Relaxed surfaces of CuNaRb4O3 (Immm)

Miller indices refer to the conventional cell with roughly a = 12.1 Å, b = 4.6 Å, c = 7.3 Å. A slab's termination, or an adsorbate's site, needn't be the most stable one. Unless it was free, the lattice is the bulk crystal's, which may come from another functional.

A (100) slab (3 Cu, 3 Na, 9 O and 12 Rb atoms), relaxed in r2SCAN+rVV10 with the first 9 atoms held:
27
Lattice="4.5548 0 0 0 7.2355 0 0 0 32.1029" pbc="T T F"
O 0 0 14.245
Rb 2.277 1.715 14.163
Rb 2.277 5.52 14.163
Cu 0 0 16.051
Na 0 3.618 16.051
O 2.277 3.618 16.051
O 0 0 17.858
Rb 2.277 1.715 17.939
Rb 2.277 5.52 17.939
Rb 0 2.001 7.874
Rb 0 5.235 7.874
O 2.277 3.618 8.212
O 0 0 9.651
Na 2.277 0 9.703
Cu 2.277 3.618 9.998
Rb 0 1.852 11.713
Rb 0 5.383 11.713
O 2.277 3.618 11.799
O 2.277 3.618 20.304
Rb 0 1.852 20.39
Rb 0 5.383 20.39
Cu 2.277 3.618 22.105
Na 2.277 0 22.4
O 0 0 22.452
O 2.277 3.618 23.891
Rb 0 2.001 24.229
Rb 0 5.235 24.229

A (101) slab (6 Cu, 6 Na, 18 O and 24 Rb atoms), relaxed in r2SCAN+rVV10 with the first 26 atoms held:
54
Lattice="4.5548 0 0 0 14.3798 0 0 0 34.6585" pbc="T T F"
Rb 2.277 2.872 13.509
Rb 0 10.062 13.509
Na 0 5.461 14.203
O 2.277 5.461 14.203
O 0 12.651 14.203
Na 2.277 12.651 14.203
Rb 0 0.86 14.897
Rb 2.277 8.05 14.897
O 2.277 1.653 16.42
O 0 8.843 16.42
Rb 2.277 4.787 16.797
Rb 0 11.977 16.797
Cu 2.277 0.092 17.329
Cu 0 7.281 17.329
Rb 0 2.586 17.862
Rb 2.277 9.776 17.862
O 0 5.72 18.238
O 2.277 12.91 18.238
Rb 2.277 6.513 19.762
Rb 0 13.703 19.762
O 0 1.912 20.456
Na 2.277 1.912 20.456
Na 0 9.102 20.456
O 2.277 9.102 20.456
Rb 0 4.501 21.15
Rb 2.277 11.691 21.15
Na 2.277 9.139 7.349
O 0 9.207 7.758
Rb 2.277 5.259 8.672
Rb 0 11.707 8.672
O 0 5.32 10.271
Rb 0 8.475 10.27
Rb 2.277 1.159 10.36
O 2.277 12.544 10.363
Cu 0 3.687 11.018
Cu 2.277 10.923 11.168
Rb 2.277 6.391 11.738
Rb 0 13.416 11.674
O 0 2.069 11.833
O 2.277 9.307 11.987
O 0 12.446 22.672
O 2.277 5.304 22.826
Rb 0 0.982 22.92
Rb 2.277 8.337 22.985
Cu 0 10.83 23.49
Cu 2.277 3.686 23.641
Rb 0 6.214 24.299
O 0 9.209 24.296
O 2.277 2.053 24.387
Rb 2.277 13.278 24.389
Rb 0 2.114 25.986
Rb 2.277 10.046 25.987
O 2.277 12.546 26.9
Na 0 12.613 27.309

A (100) slab (4 Cu, 4 Na, 12 O and 16 Rb atoms), relaxed in r2SCAN+rVV10 with the first 12 atoms held:
36
Lattice="4.5548 0 0 0 7.2355 0 0 0 38.3163" pbc="T T F"
Cu 0 0 16.051
Na 0 3.618 16.051
O 2.277 3.618 16.051
O 0 0 17.858
Rb 2.277 1.715 17.939
Rb 2.277 5.52 17.939
Rb 0 1.903 20.377
Rb 0 5.333 20.377
O 2.277 3.618 20.458
O 0 0 22.265
Na 2.277 0 22.265
Cu 2.277 3.618 22.265
Rb 0 2 7.886
Rb 0 5.235 7.886
O 2.277 3.618 8.228
O 0 0 9.662
Na 2.277 0 9.714
Cu 2.277 3.618 10.013
Rb 0 1.852 11.723
Rb 0 5.384 11.723
O 2.277 3.618 11.815
O 0 0 14.239
Rb 2.277 1.722 14.178
Rb 2.277 5.513 14.178
Rb 0 1.895 24.138
O 2.277 3.618 24.077
Rb 0 5.34 24.138
O 0 0 26.501
Rb 2.277 1.766 26.594
Rb 2.277 5.47 26.594
Cu 0 0 28.303
Na 0 3.618 28.602
O 2.277 3.618 28.654
O 0 0 30.089
Rb 2.277 1.618 30.43
Rb 2.277 5.618 30.43
